Relaxed surfaces of SrCa2CuZn2Si3 (Cmcm)

Miller indices refer to the conventional cell with roughly a = 12.2 Å, b = 7.0 Å, c = 8.3 Å. A slab's termination, or an adsorbate's site, needn't be the most stable one. Unless it was free, the lattice is the bulk crystal's, which may come from another functional.

A (001) slab (16 Ca, 8 Cu, 24 Si, 8 Sr and 16 Zn atoms), relaxed in LDA:
72
Lattice="7.0616 0 0 0 12.2495 0 0 0 32.3501" pbc="T T F"
Sr 0.01 0 7.896
Ca 6.994 4.132 8.199
Ca 6.994 8.118 8.199
Cu 2.343 0 9.82
Si 4.607 0 9.804
Si 1.224 2.028 9.751
Zn 2.43 4.074 9.757
Si 1.169 6.125 9.812
Zn 2.43 8.175 9.757
Si 1.224 10.221 9.751
Zn 5.816 2.039 9.852
Cu 5.908 6.125 9.935
Zn 5.816 10.211 9.852
Si 4.757 4.129 9.977
Si 4.757 8.12 9.977
Sr 0 0 11.937
Ca 3.514 1.994 11.934
Ca 3.514 10.255 11.934
Ca 0.02 4.122 11.994
Sr 3.503 6.125 11.96
Ca 0.02 8.127 11.994
Cu 4.702 0 14.043
Zn 4.71 4.067 14.04
Zn 4.71 8.183 14.04
Si 2.42 0 14.051
Si 5.846 2.013 14.058
Zn 1.176 2.051 14.054
Si 2.31 4.103 14.071
Cu 1.17 6.125 14.063
Si 5.954 6.125 14.072
Si 2.31 8.147 14.071
Zn 1.176 10.199 14.054
Si 5.846 10.236 14.058
Sr 7.058 0 16.182
Ca 3.534 2.001 16.164
Ca 7.058 4.124 16.186
Sr 3.535 6.125 16.168
Ca 7.058 8.126 16.186
Ca 3.534 10.249 16.164
Cu 2.361 0 18.287
Si 4.638 0 18.278
Si 1.221 2.022 18.279
Zn 5.882 2.058 18.31
Zn 2.354 4.074 18.296
Si 4.747 4.112 18.292
Si 1.111 6.125 18.299
Cu 5.89 6.125 18.307
Si 4.747 8.138 18.292
Zn 2.354 8.176 18.296
Si 1.221 10.228 18.279
Zn 5.882 10.192 18.31
Sr 0.028 0 20.39
Ca 3.511 2.003 20.356
Ca 0.017 4.13 20.416
Sr 3.531 6.125 20.414
Ca 0.017 8.119 20.416
Ca 3.511 10.247 20.356
Cu 4.684 0 22.415
Si 5.835 1.995 22.373
Si 5.835 10.254 22.373
Si 2.362 0 22.539
Zn 4.776 4.086 22.498
Cu 1.188 6.125 22.53
Si 5.985 6.125 22.547
Zn 4.776 8.164 22.498
Zn 1.1 2.05 22.593
Si 2.307 4.096 22.599
Si 2.307 8.153 22.599
Zn 1.1 10.199 22.593
Ca 3.598 1.993 24.151
Ca 3.598 10.257 24.151
Sr 3.521 6.125 24.454

A (001) slab (8 Ca, 4 Cu, 12 Si, 4 Sr and 8 Zn atoms), relaxed in LDA with the first 18 atoms held:
36
Lattice="7.0616 0 0 -3.5308 6.1248 0 0 0 30.2314" pbc="T T F"
Sr 0 0 11.938
Ca 3.531 1.999 11.938
Ca 0 4.126 11.938
Si 2.424 0 14.056
Cu 4.703 0 14.056
Si 5.843 2.018 14.056
Zn 1.178 2.055 14.056
Si 2.313 4.107 14.056
Zn 4.709 4.069 14.056
Sr 0 0 16.175
Ca 3.531 1.999 16.175
Ca 0 4.126 16.175
Cu 2.358 0 18.294
Si 4.638 0 18.294
Si 1.218 2.018 18.294
Zn -1.178 2.055 18.294
Si -2.313 4.107 18.294
Zn 2.353 4.069 18.294
Sr 0.013 0 7.743
Ca 3.522 2.028 8.047
Ca -0.009 4.096 8.047
Cu 2.354 0 9.798
Si 4.664 0 9.774
Si 1.193 2.014 9.765
Zn 5.881 2.047 9.847
Si -2.337 4.111 9.765
Zn 2.35 4.078 9.847
Sr 0.026 0 20.435
Ca 3.518 2.014 20.432
Ca -0.013 4.111 20.432
Cu 4.697 0 22.442
Si 5.813 1.994 22.442
Si 2.282 4.131 22.442
Si 2.435 0 22.488
Zn 1.157 2.043 22.617
Zn 4.688 4.082 22.617

A (011) slab (16 Ca, 8 Cu, 24 Si, 8 Sr and 16 Zn atoms), relaxed in LDA:
72
Lattice="11.0314 0 0 0 12.2495 0 0 0 24.5495" pbc="T T F"
Si 9.692 0 7.802
Zn 3.945 2.026 7.88
Zn 3.945 10.223 7.88
Si 9.524 4.118 7.974
Sr 0.887 6.125 8.01
Cu 4.036 6.125 7.98
Si 9.524 8.131 7.974
Sr 6.469 0 8.176
Ca 0.822 2.012 8.234
Ca 0.822 10.238 8.234
Ca 6.494 4.116 8.397
Ca 6.494 8.133 8.397
Si 3.385 4.095 8.538
Si 3.385 8.155 8.538
Si 3.263 0 8.615
Zn 8.804 2.02 8.568
Cu 8.791 6.125 8.628
Zn 8.804 10.229 8.568
Cu 1.821 0 10.382
Zn 1.829 4.073 10.376
Zn 1.829 8.176 10.376
Si 7.272 2.008 10.469
Si 7.41 6.125 10.45
Si 7.272 10.241 10.469
Sr 9.72 0 10.91
Ca 4.214 1.995 10.975
Ca 9.765 4.128 10.959
Sr 4.217 6.125 10.961
Ca 9.765 8.122 10.959
Ca 4.214 10.254 10.975
Si 1.14 2.016 11.312
Si 1.14 10.233 11.312
Cu 6.576 0 11.384
Zn 6.61 4.057 11.414
Si 1.073 6.125 11.37
Zn 6.61 8.193 11.414
Zn 10.663 2.068 13.136
Zn 10.663 10.181 13.136
Si 5.168 0 13.179
Si 5.102 4.109 13.237
Cu 10.697 6.125 13.165
Si 5.102 8.141 13.237
Sr 2.025 0 13.588
Ca 7.508 1.997 13.591
Ca 2.027 4.13 13.574
Sr 7.553 6.125 13.64
Ca 2.027 8.12 13.574
Ca 7.508 10.253 13.591
Si 9.863 0 14.099
Si 10.001 4.116 14.081
Si 10.001 8.133 14.081
Zn 4.413 2.051 14.173
Cu 4.421 6.125 14.168
Zn 4.413 10.198 14.173
Cu 8.482 0 15.922
Si 2.978 6.125 15.935
Si 2.856 2.03 16.012
Zn 8.469 4.104 15.981
Zn 8.469 8.145 15.981
Si 2.856 10.22 16.012
Ca 10.779 2.009 16.153
Ca 10.779 10.241 16.153
Ca 5.42 4.113 16.316
Ca 5.42 8.136 16.316
Sr 10.805 6.125 16.373
Sr 5.355 0 16.539
Cu 2.206 0 16.569
Si 7.749 2.007 16.576
Si 7.749 10.243 16.576
Zn 2.296 4.098 16.669
Si 7.581 6.125 16.748
Zn 2.296 8.151 16.669

A (312) slab (16 Ca, 8 Cu, 24 Si, 8 Sr and 16 Zn atoms), relaxed in LDA:
72
Lattice="11.0366 0 0 -0.0103 12.2356 0 0 0 24.5109" pbc="T T F"
Zn 5.086 0.003 7.849
Si 10.636 2.074 7.86
Si 10.61 6.168 7.905
Zn 4.916 8.182 7.859
Si 10.464 10.143 7.91
Cu 4.897 4.103 7.991
Sr 1.838 12.207 7.976
Sr 7.435 6.115 8.144
Ca 1.84 4.095 8.158
Ca 1.775 8.196 8.266
Ca 7.476 2.074 8.415
Ca 7.473 10.194 8.363
Si 4.346 2.057 8.492
Si 4.259 6.13 8.516
Zn 9.783 0.027 8.559
Zn 9.802 4.088 8.574
Cu 9.769 8.142 8.579
Si 4.327 10.214 8.604
Zn 2.785 2.036 10.337
Cu 2.81 10.21 10.347
Zn 2.797 6.138 10.369
Si 8.343 8.174 10.4
Si 8.319 0.053 10.462
Si 8.262 4.056 10.473
Ca 10.706 2.068 10.92
Ca 5.198 4.071 10.921
Sr 10.719 6.111 10.938
Ca 10.745 10.209 10.898
Sr 5.191 0.018 10.958
Ca 5.176 8.19 10.97
Si 2.112 8.251 11.31
Si 2.057 12.189 11.274
Cu 7.582 2.07 11.384
Si 2.09 4.057 11.355
Zn 7.558 6.137 11.383
Zn 7.589 10.188 11.377
Zn 0.64 0.011 13.128
Cu 0.616 4.078 13.127
Zn 0.599 8.196 13.134
Si 6.108 2.091 13.156
Si 6.13 6.195 13.237
Si 6.075 10.132 13.201
Ca 3.012 10.194 13.541
Sr 8.516 0.036 13.573
Ca 3 2.076 13.59
Ca 8.528 4.08 13.59
Sr 3.006 6.13 13.553
Ca 8.479 8.175 13.613
Si 10.972 2.092 14.038
Si 10.915 6.095 14.049
Zn 5.401 0.009 14.142
Si 10.881 10.209 14.111
Zn 5.413 4.112 14.174
Cu 5.378 8.174 14.164
Zn 9.432 2.059 15.937
Si 3.861 8.169 15.907
Cu 9.455 10.241 15.932
Si 3.939 0.018 15.995
Si 3.851 4.091 16.019
Zn 9.451 6.12 15.952
Ca 0.722 4.074 16.096
Ca 0.714 8.19 16.148
Ca 6.413 10.188 16.245
Sr 0.763 0.033 16.367
Ca 6.358 2.053 16.353
Cu 3.301 2.044 16.52
Sr 6.349 6.177 16.535
Si 8.761 8.241 16.6
Si 8.614 12.215 16.605
Si 8.599 4.074 16.651
Zn 3.112 6.145 16.661
Zn 3.271 10.201 16.652

A (302) slab (32 Ca, 16 Cu, 48 Si, 16 Sr and 32 Zn atoms), relaxed in LDA:
144
Lattice="7.0616 0 0 0 35.3079 0 0 0 25.753" pbc="T T F"
Sr 0.041 9.18 7.58
Sr 7.021 26.834 7.58
Si 1.227 6.338 7.68
Si 5.835 23.992 7.68
Si 5.976 0.408 7.758
Si 5.848 12.261 7.77
Si 1.085 18.062 7.758
Si 1.214 29.915 7.77
Ca 6.94 3.204 7.913
Zn 6.04 6.057 7.939
Zn 1.079 12.059 7.916
Ca 6.903 15.073 7.858
Ca 0.121 20.858 7.913
Zn 1.022 23.711 7.939
Zn 5.983 29.713 7.916
Ca 0.159 32.726 7.858
Cu 1.08 0.11 8.011
Cu 5.982 17.764 8.011
Sr 3.52 1.814 9.08
Zn 2.244 4.8 9.1
Cu 4.792 10.695 9.058
Zn 2.254 16.537 9.098
Sr 3.541 19.468 9.08
Zn 4.818 22.454 9.1
Cu 2.27 28.349 9.058
Zn 4.807 34.191 9.098
Si 4.638 4.791 9.247
Ca 3.491 7.71 9.195
Si 2.517 10.659 9.157
Si 2.424 22.445 9.247
Ca 3.571 25.364 9.195
Si 4.545 28.313 9.157
Ca 3.568 13.562 9.322
Si 4.616 16.525 9.287
Ca 3.493 31.216 9.322
Si 2.446 34.179 9.287
Si 5.839 9.244 10.534
Si 1.223 26.898 10.534
Cu 5.854 3.387 10.639
Zn 1.184 9.24 10.57
Cu 1.207 21.041 10.639
Zn 5.878 26.894 10.57
Ca 7.049 0.437 10.719
Si 1.097 3.334 10.653
Si 1.219 15.086 10.683
Zn 5.862 15.126 10.698
Ca 0.012 18.091 10.719
Si 5.964 20.988 10.653
Si 5.842 32.74 10.683
Zn 1.2 32.78 10.698
Ca 0.005 6.301 10.751
Sr 7.056 12.175 10.765
Ca 7.057 23.955 10.751
Sr 0.005 29.829 10.765
Zn 4.707 7.862 12.05
Zn 2.354 25.516 12.05
Zn 2.354 1.919 12.107
Si 4.746 1.977 12.105
Sr 3.489 4.909 12.138
Si 2.305 7.863 12.135
Ca 3.533 10.815 12.126
Si 2.315 19.631 12.105
Zn 4.708 19.573 12.107
Sr 3.573 22.563 12.138
Si 4.757 25.517 12.135
Ca 3.528 28.469 12.126
Cu 2.357 13.712 12.151
Si 4.643 13.711 12.202
Ca 3.507 16.647 12.194
Si 2.418 31.365 12.202
Cu 4.705 31.366 12.151
Ca 3.554 34.301 12.194
Si 1.216 0.53 13.648
Zn 5.885 0.589 13.646
Ca 0.024 3.514 13.559
Cu 1.174 6.45 13.602
Si 5.949 6.45 13.551
Ca 7.059 9.346 13.627
Si 1.226 12.299 13.618
Sr 0.042 15.253 13.615
Zn 1.177 18.243 13.646
Si 5.846 18.184 13.648
Ca 7.038 21.168 13.559
Si 1.112 24.104 13.551
Cu 5.888 24.103 13.602
Ca 0.003 27 13.627
Si 5.835 29.952 13.618
Sr 7.019 32.906 13.615
Zn 5.885 12.3 13.703
Zn 1.176 29.954 13.703
Ca 3.519 2.071 15.034
Sr 3.536 7.986 14.988
Ca 3.526 13.861 15.002
Ca 3.543 19.725 15.034
Sr 3.525 25.64 14.988
Ca 3.535 31.515 15.002
Zn 4.731 5.035 15.055
Si 2.311 5.075 15.07
Si 2.433 16.828 15.1
Cu 4.738 16.775 15.114
Zn 2.331 22.689 15.055
Si 4.75 22.729 15.07
Cu 2.323 34.429 15.114
Si 4.628 34.482 15.1
Zn 2.347 10.922 15.183
Si 4.753 10.918 15.219
Si 2.308 28.572 15.219
Zn 4.715 28.576 15.183
Ca 7.024 6.6 16.431
Ca 0.037 24.253 16.431
Si 5.977 3.636 16.466
Si 5.954 15.371 16.506
Si 1.085 21.29 16.466
Si 1.107 33.025 16.506
Si 1.014 9.502 16.596
Ca 0.04 12.452 16.558
Si 6.048 27.156 16.596
Ca 7.022 30.106 16.558
Sr 7.051 0.694 16.673
Zn 1.276 3.625 16.654
Cu 5.8 9.467 16.695
Zn 1.287 15.362 16.653
Sr 0.011 18.348 16.673
Zn 5.785 21.279 16.654
Cu 1.261 27.121 16.695
Zn 5.774 33.016 16.653
Cu 4.611 2.398 17.742
Cu 2.451 20.052 17.742
Zn 2.452 8.102 17.837
Zn 4.553 14.105 17.814
Ca 3.652 16.958 17.84
Zn 4.61 25.756 17.837
Zn 2.509 31.759 17.814
Ca 3.41 34.612 17.84
Ca 3.689 5.089 17.895
Ca 3.372 22.743 17.895
Si 2.445 2.1 17.995
Si 4.745 7.901 17.983
Si 4.616 19.753 17.995
Si 2.317 25.555 17.983
Si 2.304 13.824 18.073
Si 4.757 31.478 18.073
Sr 3.49 10.982 18.173
Sr 3.572 28.636 18.173

A (112) slab (12 Ca, 6 Cu, 18 Si, 6 Sr and 12 Zn atoms), relaxed in LDA:
54
Lattice="7.0696 0 0 0.016 14.8841 0 0 0 25.9045" pbc="T T F"
Si 0.902 13.743 8.006
Zn 6.87 11.665 8.246
Ca 0.09 1.687 8.478
Ca 3.562 9.306 8.564
Zn 2.272 12.008 8.818
Si 5.846 4.545 8.977
Cu 0.985 4.259 9.173
Si 4.664 11.892 9.159
Sr 3.6 14.764 9.346
Sr 7.03 7.255 9.393
Si 2.4 2.748 10.043
Zn 4.78 2.757 9.998
Si 1.137 10.147 9.951
Cu 5.89 10.152 9.988
Ca 3.532 5.494 10.686
Ca 7.007 13.103 10.866
Zn 2.358 8.42 11.121
Si 4.721 8.493 11.126
Zn 1.193 1.001 11.178
Si 5.874 0.997 11.227
Ca 0.029 3.894 11.873
Ca 3.533 11.367 11.878
Si 1.238 6.71 12.295
Zn 5.886 6.724 12.292
Si 2.413 14.156 12.356
Cu 4.72 14.209 12.353
Sr 3.527 2.209 12.952
Sr 7.07 9.651 12.952
Si 4.656 5.147 13.548
Cu 2.349 5.094 13.552
Zn 1.184 12.579 13.613
Si 5.831 12.593 13.61
Ca 7.024 0.525 14.032
Ca 3.537 7.936 14.027
Si 1.18 3.422 14.678
Zn 5.861 3.418 14.727
Si 2.349 10.81 14.778
Zn 4.711 10.882 14.784
Ca 0.062 6.2 15.039
Ca 3.537 13.809 15.219
Zn 2.274 1.662 15.906
Si 4.653 1.671 15.862
Cu 1.179 9.151 15.917
Si 5.932 9.156 15.954
Sr 0.04 12.048 16.512
Sr 3.469 4.539 16.559
Cu 6.069 0.16 16.732
Si 2.406 7.411 16.746
Si 1.224 14.758 16.927
Zn 4.798 7.295 17.087
Ca 3.507 9.997 17.34
Ca 6.963 2.731 17.427
Zn 0.2 7.638 17.658
Si 6.168 5.56 17.899

A (101) slab (12 Ca, 6 Cu, 18 Si, 6 Sr and 12 Zn atoms), relaxed in LDA with the first 24 atoms held:
54
Lattice="7.0616 0 0 0 14.8956 0 0 0 25.3114" pbc="T T F"
Ca 0 3.84 10.642
Ca 3.531 11.288 10.642
Zn 1.178 6.748 11.206
Si 5.843 6.779 11.185
Zn 2.353 14.196 11.206
Si 4.749 14.227 11.185
Sr 3.531 2.196 11.779
Sr 0 9.644 11.779
Si 2.313 5.061 12.373
Zn 4.709 5.092 12.352
Si 1.218 12.509 12.373
Zn 5.883 12.54 12.352
Ca 0 0.553 12.916
Ca 3.531 8.001 12.916
Cu 1.172 3.402 13.521
Si 5.955 3.402 13.521
Cu 2.358 10.85 13.521
Si 4.638 10.85 13.521
Ca 0 6.251 14.127
Ca 3.531 13.699 14.127
Si 2.313 1.742 14.67
Zn 4.709 1.712 14.691
Si 1.218 9.19 14.67
Zn 5.883 9.159 14.691
Si 1.071 4.396 7.814
Si 2.46 11.844 7.814
Zn 6.947 2.347 8.128
Zn 3.645 9.794 8.128
Sr 7.038 7.228 8.224
Sr 3.555 14.676 8.224
Zn 2.367 2.7 8.714
Zn 1.164 10.148 8.714
Si 4.733 2.644 9.005
Si 5.859 10.092 9.005
Ca 3.452 5.471 9.535
Ca 0.079 12.919 9.535
Si 1.145 0.912 9.931
Cu 5.917 0.891 9.93
Cu 4.675 8.339 9.93
Si 2.386 8.359 9.931
Sr 3.552 4.611 15.328
Sr 7.041 12.058 15.328
Si 5.946 0.088 15.909
Zn 2.296 7.409 15.896
Si 4.647 7.536 15.909
Zn 1.235 14.856 15.896
Ca 0.121 2.958 16.209
Ca 3.41 10.406 16.209
Cu 6.024 5.931 16.755
Cu 4.568 13.379 16.755
Si 1.16 5.6 16.997
Si 2.371 13.047 16.997
Ca 3.527 0.898 17.337
Ca 0.004 8.346 17.337
